Relaxed point defects in BiIn8Ga24P31 (R3m)

Each is one defect in a periodic cell, named by the atoms that it adds and removes. Nearby atoms may have rearranged, and its site needn't be the most stable one. Unless it was free, the lattice is the bulk crystal's, which may come from another functional.

One In vacancy (BiGa24In7P31, charge -2, atomic moments summing to 0.6 μB), loosely relaxed in r2SCAN:
63
Lattice="7.9112 4.5675 6.4528 -7.9112 4.5675 6.4528 0 -9.135 6.4528" pbc="T T T"
Bi 0.037 0.022 1.802
In 0.005 -4.569 3.242
In -3.953 2.284 3.241
In 3.961 2.285 3.238
P -1.887 -1.092 5.574
P 1.895 -1.097 5.574
P 0 2.186 5.574
P -0.01 -4.578 5.76
P -3.967 2.276 5.76
P 3.976 2.293 5.753
Ga 0.002 -2.29 6.438
Ga -1.98 1.143 6.438
Ga 1.995 1.149 6.419
In -3.937 -2.276 6.464
P -1.939 -5.592 8.842
P 1.936 -5.599 8.842
P -0.013 -2.362 8.84
P -5.81 1.113 8.84
P 5.829 1.132 8.837
P -2.05 1.166 8.84
P 2.061 1.187 8.819
P -3.88 4.473 8.843
P 3.896 4.477 8.837
P -3.994 -2.308 8.998
P 3.969 -2.292 8.989
P 0.002 4.581 8.989
Ga -0.005 -6.724 9.607
Ga -5.823 3.355 9.606
Ga 5.875 3.39 9.612
Ga -2.006 -3.391 9.696
Ga 1.988 -3.388 9.682
Ga -3.938 -0.045 9.696
In 0.018 0.008 9.681
Ga 3.948 -0.019 9.677
Ga -1.938 3.412 9.68
Ga 1.958 3.425 9.678
Ga -5.968 -3.448 9.815
Ga 5.957 -3.434 9.799
Ga 0.007 6.873 9.798
P -2.075 -3.382 12.086
P 2.062 -3.365 12.071
P -3.964 -0.11 12.086
P 3.935 -0.086 12.068
P 1.894 3.446 12.068
P -1.88 3.465 12.069
P -6.067 -3.506 12.21
P 6.009 -3.441 12.192
P -0.015 -0.012 12.205
P 0.027 6.921 12.189
In 0.005 -4.562 12.907
Ga -4.031 -4.539 12.892
Ga 4.015 -4.52 12.887
Ga -5.944 -1.226 12.892
Ga 5.909 -1.186 12.889
Ga -1.985 -1.149 12.938
Ga 1.97 -1.133 12.928
In -3.945 2.282 12.906
Ga 0.005 2.268 12.929
Ga -1.903 5.734 12.886
Ga 1.929 5.706 12.887
P -1.884 -1.09 15.33
P 1.887 -1.095 15.32
P -0.004 2.178 15.321

One interstitial P atom (BiGa24In8P32, charge +1), loosely relaxed in r2SCAN:
65
Lattice="7.9112 4.5675 6.4528 -7.9112 4.5675 6.4528 0 -9.135 6.4528" pbc="T T T"
Bi -0.038 -0.023 2.289
In 3.894 2.244 3.265
P -1.948 -1.129 5.645
P 1.87 -1.12 5.635
P -0.037 2.177 5.634
P -0.003 -4.609 5.761
P -3.994 2.299 5.758
P 3.935 2.265 5.779
Ga -0.028 -2.31 6.434
Ga -2.016 1.127 6.432
In 3.939 -2.251 6.462
Ga 1.951 1.126 6.451
Ga 5.914 1.143 6.477
In 0.023 4.532 6.462
Ga 3.951 4.54 6.478
Ga 2.002 -5.562 6.632
Ga -3.819 4.514 6.626
P -1.963 -5.594 8.846
P 0.021 -2.383 8.822
P -5.821 1.096 8.847
P -2.051 1.207 8.821
P 2.061 1.184 8.837
P -3.705 -2.141 8.944
P 5.835 1.093 8.866
P 3.872 4.492 8.868
P 1.878 -5.586 8.964
P 3.818 -2.256 8.953
P -3.896 4.414 8.96
P -0.043 4.427 8.952
Ga 5.67 -3.449 9.648
In -0.007 -0.006 9.608
Ga -0.149 6.627 9.648
Ga -0.058 -6.715 9.729
Ga -1.878 -3.406 9.722
Ga 1.942 -3.396 9.726
Ga 3.924 -0.023 9.682
Ga -3.884 0.074 9.721
Ga -5.844 3.307 9.729
Ga 5.764 3.317 9.737
Ga -1.967 3.374 9.727
Ga 1.945 3.4 9.681
Ga -5.239 -3.024 10.285
P 5.777 -3.357 12.011
P -0.013 6.677 12.012
P -2.022 -3.398 12.103
P 2.056 -3.411 12.076
P -3.95 -0.056 12.104
P 3.921 -0.11 12.073
P -0.055 -0.037 12.12
P 1.867 3.444 12.072
P -1.922 3.478 12.078
P -5.66 -3.264 12.497
Ga 1.92 -1.173 12.769
Ga -0.051 2.24 12.774
Ga -2.003 -1.161 12.926
Ga 5.908 -1.144 12.909
In 3.903 2.25 12.896
Ga 1.966 5.681 12.909
P 1.672 -1.312 15.123
P -0.286 2.089 15.131
P -1.974 -1.145 15.301
In 3.899 -2.228 16.139
P 0.825 0.46 16.07
In 0.031 4.481 16.143
In 0.06 0.032 18.792

One interstitial P atom (BiGa24In8P32, charge +3), loosely relaxed in r2SCAN:
65
Lattice="7.9112 4.5675 6.4528 -7.9112 4.5675 6.4528 0 -9.135 6.4528" pbc="T T T"
Bi -0.034 -0.018 2.26
P -0.007 -0.018 4.881
P -1.862 -1.073 5.646
P 0.005 -4.624 5.745
P 1.84 -1.083 5.66
P -0.015 2.132 5.656
P -4.001 2.317 5.746
P 3.995 2.306 5.742
Ga -1.972 -5.708 6.462
Ga 1.983 -5.703 6.467
Ga -5.925 1.143 6.461
Ga 5.928 1.146 6.465
Ga -3.945 4.57 6.465
Ga 3.957 4.561 6.464
Ga 0.012 -2.452 6.602
Ga -2.113 1.235 6.597
Ga 2.109 1.223 6.604
P -1.948 -5.587 8.837
P 1.958 -5.596 8.844
P -5.812 1.105 8.836
P 5.82 1.094 8.841
P -3.866 4.494 8.843
P 3.855 4.496 8.841
P 0.001 -2.383 8.931
P 3.935 -2.276 8.948
P -2.064 1.192 8.929
P 2.079 1.2 8.936
P -0.003 4.543 8.946
P -3.924 -2.266 8.955
In -3.951 -6.838 9.683
Ga 0 -6.571 9.653
Ga -2.003 -3.399 9.698
Ga 2.008 -3.401 9.698
In -7.899 0 9.683
Ga -3.944 -0.035 9.696
In 0.014 0.009 9.701
Ga 3.951 -0.043 9.699
Ga -5.688 3.284 9.651
Ga 5.656 3.27 9.655
Ga -1.941 3.438 9.697
Ga 1.937 3.441 9.7
P 5.799 -3.35 12.02
P -5.771 -3.333 12.015
P -0.001 6.69 12.018
P -2.073 -3.373 12.07
P 2.095 -3.371 12.065
P -3.958 -0.114 12.069
P 3.97 -0.12 12.067
P -1.872 3.499 12.065
P 1.888 3.494 12.068
P 0 0.001 12.21
In 0.01 -4.453 12.916
Ga -1.965 -1.136 12.921
Ga 1.969 -1.135 12.921
In -3.842 2.226 12.918
In 3.854 2.219 12.925
Ga 0.005 2.274 12.92
P -1.888 -1.09 15.295
P 1.903 -1.096 15.297
P 0.002 2.199 15.296
In -3.934 -2.271 16.134
Ga 0.005 -2.316 16.078
Ga -2 1.162 16.08
Ga 2.01 1.162 16.074
In 0.022 0.006 18.728

One interstitial P atom (BiGa24In8P32, charge -1), loosely relaxed in r2SCAN:
65
Lattice="7.9112 4.5675 6.4528 -7.9112 4.5675 6.4528 0 -9.135 6.4528" pbc="T T T"
Bi -0.003 0.417 2.695
In -3.865 2.284 3.233
P -1.996 -1.09 5.524
P -0.026 -4.592 5.649
P 1.89 -1.127 5.582
P 3.931 2.24 5.708
P -3.988 2.268 5.744
P -0.014 2.255 5.741
Ga -0.104 -2.265 6.226
Ga -2.011 1.128 6.431
Ga 1.962 1.114 6.45
Ga 3.995 4.471 6.516
Ga -4.019 4.558 6.453
In -0.24 4.494 6.834
P -0.092 -2.351 8.526
P 2.009 -5.677 8.606
P -1.871 -5.542 8.85
P -5.829 1.146 8.821
P 5.81 1.143 8.822
P -2.033 1.157 8.835
P 2.059 1.176 8.838
P -3.924 4.432 8.845
P 4.051 -2.217 8.886
P 3.928 4.453 8.88
P -4.005 -2.26 8.961
Ga 2.087 -3.386 9.063
P -0.047 4.545 9.252
Ga -2.023 -3.338 9.643
In 0.032 -0.094 9.626
Ga -3.943 -0.008 9.648
Ga -5.887 3.37 9.648
Ga 5.862 3.368 9.632
Ga 3.939 -0.005 9.693
Ga -2.009 3.368 9.736
Ga 1.976 3.4 9.72
Ga 0.008 6.872 9.751
Ga 0.179 -5.667 10.112
P 0.866 -3.397 10.911
P -5.896 -3.433 11.988
P 5.796 -3.398 12.037
P -3.966 -0.117 12.027
P -2.136 -3.409 12.104
P 3.921 -0.146 12.089
P -1.909 3.418 12.088
P 1.881 3.416 12.096
P -0.032 6.741 12.107
P 0.006 -0.095 12.163
P 1.988 -3.508 12.731
Ga -5.963 -1.217 12.737
In -3.97 2.262 12.847
In 7.865 -4.57 12.869
Ga -1.999 -1.177 12.901
Ga 5.944 -1.151 12.895
Ga -0.017 2.194 12.884
In 3.952 2.242 12.914
Ga -2.012 5.663 12.894
Ga 1.957 5.674 12.899
Ga 1.968 -1.172 13.043
P -1.879 -1.107 15.293
P -0.013 2.156 15.268
P 1.931 -1.091 15.392
In -0.008 4.549 16.048
In -3.939 -2.312 16.087
Ga -1.985 1.125 16.12
Ga 1.969 1.138 16.12

One interstitial P atom (BiGa24In8P32, charge -3), loosely relaxed in r2SCAN:
65
Lattice="7.9112 4.5675 6.4528 -7.9112 4.5675 6.4528 0 -9.135 6.4528" pbc="T T T"
Bi 0.153 0.142 2.584
In 3.914 2.256 3.214
P -1.916 -1.083 5.593
P 1.946 -1.13 5.604
P -0.034 -4.531 5.749
P 0.024 2.247 5.666
P -3.931 2.336 5.673
P 3.947 2.305 5.729
Ga 1.948 -5.701 6.433
Ga 0.007 -2.253 6.442
Ga 1.98 1.13 6.408
Ga -1.965 1.168 6.415
Ga -2.055 -5.529 6.595
P -1.596 -6.871 8.456
P -2.965 -4.238 8.627
P 1.96 -5.564 8.816
P -4.105 -2.322 8.828
P 0.169 -2.267 8.818
P -5.788 1.036 8.783
P -2.069 1.178 8.814
P 2.058 1.196 8.777
P 5.814 1.174 8.813
P -3.902 4.444 8.826
P 3.868 4.526 8.844
P 4.048 -2.245 8.918
P 0.016 4.57 8.994
In -3.847 -6.631 9.587
Ga 2.12 -3.335 9.616
Ga -3.921 -0.106 9.642
Ga 3.921 0 9.621
Ga -1.94 3.425 9.634
Ga 1.979 3.424 9.602
Ga 5.825 3.409 9.627
Ga 5.906 -3.471 9.677
In 7.886 0.023 9.675
In 0.013 0.062 9.666
Ga -5.739 3.174 9.676
Ga -0.127 -5.88 9.94
Ga -1.234 -3.747 10.001
P -5.852 -3.353 11.975
P 2.078 -3.345 12.031
P 5.819 -3.303 11.988
P -3.971 -0.091 12.037
P 3.892 -0.044 11.972
P -1.906 3.488 12.026
P 1.852 3.508 11.977
P -0.01 6.763 12.017
P -2.028 -3.302 12.178
P -0.038 0.034 12.185
In 3.894 2.345 12.802
Ga 1.999 5.737 12.827
Ga -3.956 -4.528 12.875
Ga 3.985 -4.519 12.907
Ga -2.009 -1.1 12.937
Ga 1.959 -1.114 12.878
In -3.931 2.273 12.888
Ga -0.01 2.318 12.882
Ga -1.985 5.729 12.879
In 0.036 -4.513 12.964
P -1.941 -1.106 15.287
P 1.81 -1.103 15.262
P -0.091 2.212 15.262
Ga 1.875 1.171 16.044
Ga -0.035 -2.29 16.102
In -0.041 0.036 19.21

One interstitial P atom (BiGa24In8P32, charge +2, atomic moments summing to 0.5 μB), loosely relaxed in r2SCAN:
65
Lattice="7.9112 4.5675 6.4528 -7.9112 4.5675 6.4528 0 -9.135 6.4528" pbc="T T T"
Bi -0.087 -0.052 2.199
In 3.929 2.267 3.245
P 0.457 0.266 4.698
P -1.875 -1.084 5.631
P 1.881 -1.114 5.701
P -0.026 2.185 5.703
P -0.014 -4.598 5.757
P -3.989 2.285 5.757
P 3.988 2.302 5.76
In -3.943 -2.278 6.438
Ga 1.963 -5.694 6.459
Ga -0.039 -2.369 6.543
Ga -2.073 1.148 6.545
Ga 5.931 1.147 6.478
Ga -3.948 4.546 6.458
Ga 3.959 4.562 6.478
Ga 2.125 1.226 6.672
P -1.985 -5.583 8.837
P 1.932 -5.605 8.842
P -5.826 1.071 8.837
P -3.887 4.473 8.841
P -0.02 -2.389 8.901
P -3.947 -2.28 8.94
P 3.929 -2.287 8.946
P 5.805 1.103 8.856
P -2.078 1.175 8.903
P -0.015 4.544 8.947
P 3.859 4.473 8.856
P 2.064 1.19 8.99
Ga -0.038 -6.565 9.642
Ga 5.89 -3.429 9.637
Ga -5.704 3.249 9.642
Ga -0.024 6.815 9.635
Ga -2.022 -3.389 9.698
Ga 1.986 -3.399 9.682
Ga -3.946 -0.059 9.698
Ga 3.948 -0.056 9.727
In -0.019 -0.013 9.71
In 7.897 -0.016 9.695
Ga 5.686 3.281 9.727
Ga -1.95 3.418 9.683
Ga 1.926 3.445 9.726
In 3.936 6.846 9.695
P 5.804 -3.355 12.025
P -5.751 -3.321 11.995
P -0.002 6.701 12.024
P -2.073 -3.385 12.077
P 2.107 -3.358 12.058
P -3.968 -0.106 12.077
P 3.952 -0.098 12.09
P -1.854 3.503 12.058
P 1.892 3.469 12.089
P -0.018 -0.012 12.223
In 0.033 -4.431 12.916
Ga -1.988 -1.149 12.925
Ga 1.971 -1.128 12.922
Ga 5.919 -1.132 12.91
In -3.821 2.243 12.916
Ga 0.009 2.27 12.921
Ga 1.981 5.689 12.911
P -1.931 -1.115 15.303
P 1.88 -1.109 15.302
P -0.019 2.181 15.301
Ga 2.007 1.158 16.062
In 0.052 0.029 18.719

One interstitial P atom (BiGa24In8P32, charge -2, atomic moments summing to 0.6 μB), loosely relaxed in r2SCAN:
65
Lattice="7.9112 4.5675 6.4528 -7.9112 4.5675 6.4528 0 -9.135 6.4528" pbc="T T T"
Bi 0.01 0.111 2.515
In -0.019 -4.532 3.229
P -1.934 -1.102 5.596
P 1.922 -1.102 5.603
P 0.031 2.231 5.672
P -3.924 2.339 5.687
P 3.951 2.307 5.735
P -0.03 -4.542 5.755
Ga 1.954 -5.706 6.429
Ga -0.007 -2.264 6.442
Ga -1.965 1.157 6.409
Ga 1.987 1.151 6.435
In 0.039 4.613 6.515
Ga -2.021 -5.592 6.58
P -1.508 -6.841 8.547
P -2.926 -4.223 8.662
P 1.988 -5.568 8.809
P -4.135 -2.376 8.798
P 0.188 -2.248 8.811
P -5.798 1.095 8.795
P -2.07 1.164 8.806
P 2.069 1.215 8.802
P 5.803 1.151 8.813
P -3.897 4.486 8.814
P 3.841 4.536 8.839
P 4.035 -2.248 8.881
P -0.018 4.558 8.991
In -3.832 -6.632 9.606
Ga 2.127 -3.339 9.604
Ga -3.914 -0.126 9.627
Ga 3.917 -0.021 9.622
Ga -1.962 3.406 9.64
Ga 1.951 3.445 9.621
Ga 5.725 3.359 9.647
In 3.948 -6.844 9.678
In 0.023 0.075 9.672
Ga -5.693 3.265 9.709
Ga -0.055 -5.815 9.995
Ga -1.2 -3.702 10.031
P -5.855 -3.359 11.975
P 2.074 -3.353 12.02
P 5.804 -3.305 11.962
P -3.967 -0.111 12.021
P 3.91 -0.091 11.976
P -1.916 3.482 12.024
P 1.851 3.516 11.994
P -0.014 6.742 12.006
P -2.019 -3.287 12.197
P -0.024 0.04 12.189
In -3.948 2.258 12.849
In 3.878 2.303 12.771
Ga 2 5.749 12.836
Ga -3.95 -4.52 12.859
Ga 3.972 -4.521 12.9
Ga -1.993 -1.083 12.946
Ga 1.959 -1.129 12.878
Ga -0.013 2.321 12.88
Ga -1.99 5.721 12.88
P -1.917 -1.078 15.294
P 1.82 -1.126 15.262
P -0.078 2.231 15.258
Ga 1.851 1.136 16.048
Ga -0.034 -2.304 16.095
Ga -2.005 1.134 16.101
In -0.053 0.015 19.132

One interstitial Bi atom (Bi2Ga24In8P31, charge +1), loosely relaxed in r2SCAN:
65
Lattice="7.9112 4.5675 6.4528 -7.9112 4.5675 6.4528 0 -9.135 6.4528" pbc="T T T"
Bi 0.004 0.084 2.472
Bi -1.177 -1.844 4.281
P 1.983 -1.115 5.673
P -3.915 2.273 5.738
P 0.052 2.257 5.69
P 3.976 2.283 5.661
P 0.084 -4.58 5.786
Ga -1.9 -5.689 6.447
Ga -5.882 1.132 6.443
Ga 2.036 1.141 6.446
In -3.922 -2.26 6.515
Ga -3.938 4.545 6.451
P -1.763 -0.956 6.571
Ga -1.932 1.338 6.618
Ga 0.257 -2.344 6.789
P 5.785 0.806 8.448
P 3.625 4.618 8.575
P -1.879 -5.569 8.837
P 1.961 -5.639 8.849
P -5.78 1.16 8.83
P 2.095 1.201 8.834
P -3.862 4.47 8.829
P -3.987 -2.297 9.023
P 3.956 -2.343 8.951
P -2.03 1.221 8.956
Ga 4.943 2.879 8.967
P -0.046 4.573 8.954
P 0.078 -2.414 9.078
Ga 3.938 -0.112 9.642
In -3.862 -6.834 9.683
Ga 2.046 -3.454 9.723
Ga -5.918 -3.446 9.706
Ga -2.014 -3.387 9.734
In -7.846 0.011 9.68
Ga -3.93 -0.027 9.716
In 0.047 0.025 9.706
Ga -5.716 3.357 9.724
Ga -1.95 3.416 9.675
Ga 1.861 3.443 9.661
Ga 0.025 -6.563 9.798
P 2.064 -3.305 12.034
P 5.837 -3.338 11.993
P 4.059 -0.039 12.034
P -1.83 3.373 11.982
P 1.97 3.48 12.042
P 0.041 6.675 11.972
P -5.832 -3.414 12.086
P -2.049 -3.379 12.102
P -3.933 -0.124 12.096
P 0.059 0.007 12.216
Ga -1.972 5.593 12.617
Ga 3.913 -4.531 12.704
In 0.046 -4.5 12.916
Ga -5.904 -1.19 12.929
Ga -1.931 -1.136 12.908
Ga 2.064 -1.08 12.893
In -3.874 2.255 12.903
Ga 0.083 2.277 12.903
P -1.841 -1.08 15.282
P 1.969 -1.102 15.286
P 0.04 2.197 15.293
In -3.905 -2.286 16.066
Ga 0.058 -2.291 16.065
Ga -1.951 1.164 16.078
In -0.048 -0.068 19.048

One interstitial Bi atom (Bi2Ga24In8P31, charge +3), loosely relaxed in r2SCAN:
65
Lattice="7.9112 4.5675 6.4528 -7.9112 4.5675 6.4528 0 -9.135 6.4528" pbc="T T T"
Bi 0.108 -0.104 2.778
Bi 2.425 -1.512 4.069
P -1.943 -1.067 5.67
P -0.059 2.264 5.693
P -0.022 -4.503 5.759
P -4.065 2.317 5.784
P 3.896 2.308 5.781
Ga -1.963 -5.694 6.507
Ga 1.946 -5.619 6.469
In -3.943 -2.32 6.519
P 1.875 -0.993 6.496
Ga 5.834 1.127 6.475
Ga -2.032 1.178 6.502
Ga 3.962 4.579 6.507
Ga -0.12 -2.285 6.614
Ga 1.916 1.327 6.626
In 4.089 -2.319 6.776
Ga -5.599 3.162 7.681
P -5.851 0.922 8.576
P -3.812 4.536 8.756
P -1.922 -5.635 8.897
P 1.913 -5.571 8.854
P 5.76 1.102 8.858
P -2.065 1.178 8.864
P 3.894 4.489 8.888
P -0.053 -2.384 8.964
P -3.958 -2.31 9.01
P 2.046 1.214 8.96
P 0.014 4.564 9.013
P 4.002 -2.331 9.224
In 3.912 -6.791 9.721
Ga -2.005 -3.417 9.719
Ga -3.919 -0.052 9.654
In -0.008 0.009 9.734
In 7.852 0.012 9.69
Ga -1.909 3.394 9.676
Ga 1.953 3.409 9.701
Ga 0.037 -6.575 9.795
Ga 5.985 -3.471 9.834
Ga 1.961 -3.388 9.758
Ga 3.913 -0.034 9.778
Ga 5.67 3.244 9.77
P -5.829 -3.264 12
P 1.873 3.27 12.016
P -0.101 6.685 12.003
P 2.081 -3.358 12.127
P -1.959 -3.278 12.075
P 3.955 -0.112 12.145
P -4.008 -0.01 12.069
P -1.946 3.474 12.077
P 5.927 -3.409 12.225
P -0.041 0.002 12.24
Ga 1.82 5.442 12.642
Ga -3.862 -4.364 12.708
Ga -2.028 -1.063 12.936
Ga 1.951 -1.124 12.944
Ga -0.069 2.255 12.937
In 0.037 -4.508 12.981
P -1.934 -1.083 15.32
P 1.848 -1.081 15.315
P -0.042 2.2 15.324
Ga -0.049 -2.292 16.088
In 3.907 -2.252 16.12
Ga 1.949 1.169 16.079
In 0.128 -0.068 19.205

One interstitial Bi atom (Bi2Ga24In8P31, charge -1), loosely relaxed in r2SCAN:
65
Lattice="7.9112 4.5675 6.4528 -7.9112 4.5675 6.4528 0 -9.135 6.4528" pbc="T T T"
Bi 0.125 -0.014 2.486
P -1.843 -1.137 5.565
P -3.86 1.921 5.646
P 0.036 2.2 5.636
P 1.947 -1.142 5.683
P 0.007 -4.518 5.756
P 4.004 2.262 5.77
Ga -1.949 -5.715 6.421
Ga 0.012 -2.287 6.426
Ga 2.026 1.121 6.431
Ga -1.884 1.051 6.459
In -0.033 4.555 6.469
Ga 1.973 -5.613 6.575
P -1.869 -5.604 8.811
P 0.063 -2.336 8.785
P -5.763 1.119 8.835
P -2.009 1.14 8.836
P 5.914 1.067 8.82
P 2.11 1.164 8.815
P 3.926 4.383 8.754
P -3.911 -2.293 8.873
P -3.772 4.406 8.95
P 2.019 -5.509 8.96
P 3.968 -2.294 8.962
P 0.02 4.519 8.959
Ga -1.902 -3.348 9.578
Ga 1.974 3.394 9.646
In 4.064 6.727 9.584
Ga 0.075 -6.596 9.725
Ga 1.986 -3.341 9.742
In -7.804 -0.085 9.697
Ga -3.905 -0.068 9.659
In 0.053 -0.005 9.656
Ga 3.996 -0.043 9.656
Ga 5.79 3.253 9.651
Ga -1.899 3.354 9.73
In -3.869 6.787 9.735
Ga -5.588 3.28 9.819
P -6.582 -2.766 11.497
Bi -4.272 -4.589 11.753
P -1.942 -3.286 11.945
P 5.752 -3.385 12.004
P 3.968 -0.11 12.043
P 1.884 3.401 12.021
P 0.075 6.698 11.98
P 2.024 -3.384 12.082
P -3.945 -0.117 12.066
P -1.853 3.449 12.063
P 0.024 -0.028 12.156
Ga -0.02 2.242 12.832
In 3.993 2.286 12.828
Ga 3.921 -4.599 12.851
Ga 1.987 -1.178 12.869
Ga -1.957 -1.122 12.894
In -3.895 2.256 12.917
Ga 2.03 5.609 12.885
Ga -1.913 5.688 12.886
Ga -5.447 -3.529 13.884
P -0.018 2.17 15.147
P 1.969 -1.19 15.212
P -1.864 -1.121 15.277
Ga 1.997 1.094 15.849
Ga 0.045 -2.336 16.053
Ga -1.972 1.133 16.08
In -0.041 -0.007 19.012

One interstitial Bi atom (Bi2Ga24In8P31, charge -3), loosely relaxed in r2SCAN:
65
Lattice="7.9112 4.5675 6.4528 -7.9112 4.5675 6.4528 0 -9.135 6.4528" pbc="T T T"
Bi -0.079 -0.028 2.487
P 0.48 -6.023 5.507
Bi -1.044 -3.268 5.544
P -2.269 -0.87 5.538
P 2.085 -0.966 5.67
P -0.052 2.229 5.669
P -4.021 2.335 5.7
P 3.909 2.307 5.703
Ga -1.846 -5.776 6.393
Ga -2.096 1.246 6.446
Ga 5.84 1.158 6.437
Ga 3.888 4.543 6.43
Ga 1.965 1.225 6.463
Ga 1.92 -4.793 6.774
Ga 0.987 -2.59 6.941
P -1.897 -5.6 8.807
P -5.809 1.146 8.825
P 5.781 1.114 8.786
P -2.097 1.196 8.828
P 2.043 1.224 8.843
P -3.95 4.469 8.799
P 3.803 4.501 8.78
P -3.995 -2.298 8.946
P -0.076 4.563 8.942
P 1.927 -5.556 9.007
P 3.925 -2.287 8.988
P 0.071 -2.32 9.061
Ga -1.996 -3.384 9.636
Ga 5.882 -3.433 9.672
In -7.837 -0.042 9.723
Ga -3.956 -0.046 9.688
Ga 3.909 -0.028 9.706
In -0.017 0.077 9.687
Ga 5.591 3.323 9.693
Ga -2.017 3.426 9.656
Ga 1.882 3.453 9.668
In -3.976 6.832 9.653
Ga -0.035 6.826 9.655
Ga -0.01 -6.647 9.758
Ga -5.794 3.33 9.766
Ga 2.009 -3.385 9.887
P 5.736 -3.465 12.029
P -2.119 -3.38 12.041
P -5.914 -3.323 11.971
P -1.865 3.53 12.016
P 1.793 3.471 12.047
P -0.048 6.69 12.019
P -3.908 -0.054 12.067
P 3.826 -0.148 12.087
P 2.017 -3.365 12.201
P -0.08 0.025 12.188
Ga -4.086 -4.554 12.836
In -0.073 -4.538 12.896
Ga -2.01 -1.158 12.878
Ga 1.876 -1.114 12.893
In -3.815 2.319 12.919
Ga -0.069 2.28 12.889
In 3.812 2.263 12.891
Ga 1.956 5.701 12.881
P -0.056 2.166 15.232
P -1.926 -1.11 15.265
P 1.855 -1.119 15.264
In 3.967 -2.256 16.08
Ga 1.931 1.1 16.101
In -0.007 -0.036 19.085

One interstitial Bi atom (Bi2Ga24In8P31, charge +2, atomic moments summing to 0.6 μB), loosely relaxed in r2SCAN:
65
Lattice="7.9112 4.5675 6.4528 -7.9112 4.5675 6.4528 0 -9.135 6.4528" pbc="T T T"
Bi 0.02 -0.047 2.74
Bi 2.346 -1.505 4
P -1.946 -1.1 5.699
P -3.984 2.27 5.733
P -0.037 2.288 5.711
P -0.007 -4.505 5.75
P 3.921 2.315 5.78
Ga -1.96 -5.687 6.489
Ga 1.96 -5.627 6.462
In -3.957 -2.316 6.544
P 1.862 -0.968 6.465
Ga 5.872 1.141 6.479
Ga -1.996 1.155 6.485
Ga 3.949 4.584 6.502
Ga -0.106 -2.295 6.623
Ga 1.937 1.341 6.621
In 4.053 -2.288 6.729
Ga -5.691 3.164 7.589
P -5.827 0.889 8.551
P -3.824 4.516 8.808
P -1.9 -5.625 8.88
P 1.924 -5.575 8.857
P 5.784 1.109 8.868
P -2.053 1.18 8.862
P 3.889 4.477 8.883
P -0.058 -2.394 8.976
P -3.963 -2.321 9.034
P 2.057 1.222 8.955
P 0.006 4.571 9.033
P 3.986 -2.319 9.182
In 3.93 -6.806 9.719
Ga -2.012 -3.426 9.745
Ga -3.913 -0.054 9.656
In 0.003 0.009 9.727
In 7.885 0 9.672
Ga -1.918 3.399 9.705
Ga 1.949 3.411 9.708
Ga 0.042 -6.568 9.818
Ga 5.953 -3.457 9.808
Ga 1.964 -3.389 9.76
Ga 3.923 -0.029 9.769
Ga 5.666 3.247 9.802
P -5.844 -3.281 12.032
P 1.876 3.277 12.023
P -0.064 6.71 12.019
P 2.06 -3.358 12.135
P -2.006 -3.301 12.106
P 3.957 -0.099 12.141
P -3.995 -0.004 12.068
P -1.928 3.475 12.102
P 5.878 -3.382 12.182
P -0.038 -0.004 12.24
Ga 1.889 5.464 12.618
Ga -3.895 -4.449 12.75
Ga -2.03 -1.07 12.937
Ga 1.958 -1.12 12.948
In 0.012 -4.492 13.003
Ga -0.059 2.25 12.951
P -1.925 -1.078 15.318
P 1.866 -1.092 15.323
P -0.038 2.176 15.334
Ga -0.043 -2.284 16.109
In 3.949 -2.264 16.103
Ga 1.951 1.152 16.119
In 0.063 -0.019 19.242

One interstitial Bi atom (Bi2Ga24In8P31, charge -2, atomic moments summing to 0.6 μB), loosely relaxed in r2SCAN:
65
Lattice="7.9112 4.5675 6.4528 -7.9112 4.5675 6.4528 0 -9.135 6.4528" pbc="T T T"
Bi -0.066 0.005 2.454
P 0.436 -6.01 5.496
Bi -1.03 -3.307 5.539
P -2.181 -0.86 5.532
P 1.996 -0.986 5.666
P -4.029 2.34 5.711
P -0.056 2.259 5.674
P 3.899 2.283 5.705
Ga 5.847 1.158 6.424
Ga 1.942 1.216 6.458
Ga -2.095 1.266 6.454
Ga 3.887 4.513 6.452
Ga 1.907 -4.809 6.775
Ga 0.974 -2.598 7.021
P -1.903 -5.603 8.817
P -5.831 1.133 8.835
P 5.805 1.135 8.775
P -2.106 1.199 8.834
P 2.046 1.224 8.838
P -3.965 4.464 8.801
P 3.807 4.498 8.796
P -3.998 -2.291 8.942
P -0.077 4.562 8.943
P 1.932 -5.543 9.014
P 3.926 -2.275 8.985
P 0.062 -2.326 9.118
Ga -0.036 6.822 9.649
Ga -2.014 -3.383 9.651
Ga 5.873 -3.447 9.654
Ga -3.965 -0.044 9.697
Ga 3.932 -0.011 9.682
In -0.018 0.089 9.682
Ga -5.816 3.324 9.749
Ga -2.023 3.431 9.652
Ga 5.62 3.352 9.683
Ga 1.882 3.452 9.664
In -3.979 6.825 9.655
Ga -0.005 -6.632 9.768
Ga 2.025 -3.378 9.911
P 5.724 -3.501 12.016
P -5.919 -3.315 11.96
P -1.874 3.526 12.017
P 1.8 3.476 12.044
P -0.047 6.681 12.012
P -2.122 -3.374 12.051
P 3.901 -0.108 12.076
P -3.921 -0.036 12.075
P 2.048 -3.347 12.217
P -0.051 0.017 12.182
Ga -4.081 -4.542 12.838
In -0.06 -4.507 12.9
Ga 6.028 -1.293 12.871
Ga -2.006 -1.149 12.878
Ga 1.927 -1.096 12.913
In -3.853 2.347 12.908
Ga -0.062 2.27 12.871
In 3.846 2.326 12.888
Ga 1.95 5.703 12.885
P -0.056 2.12 15.21
P -1.93 -1.121 15.261
P 1.864 -1.122 15.273
In 3.965 -2.263 16.098
Ga 1.939 1.09 16.091
In 0.037 4.467 16.097
In -0.005 -0.048 19.055
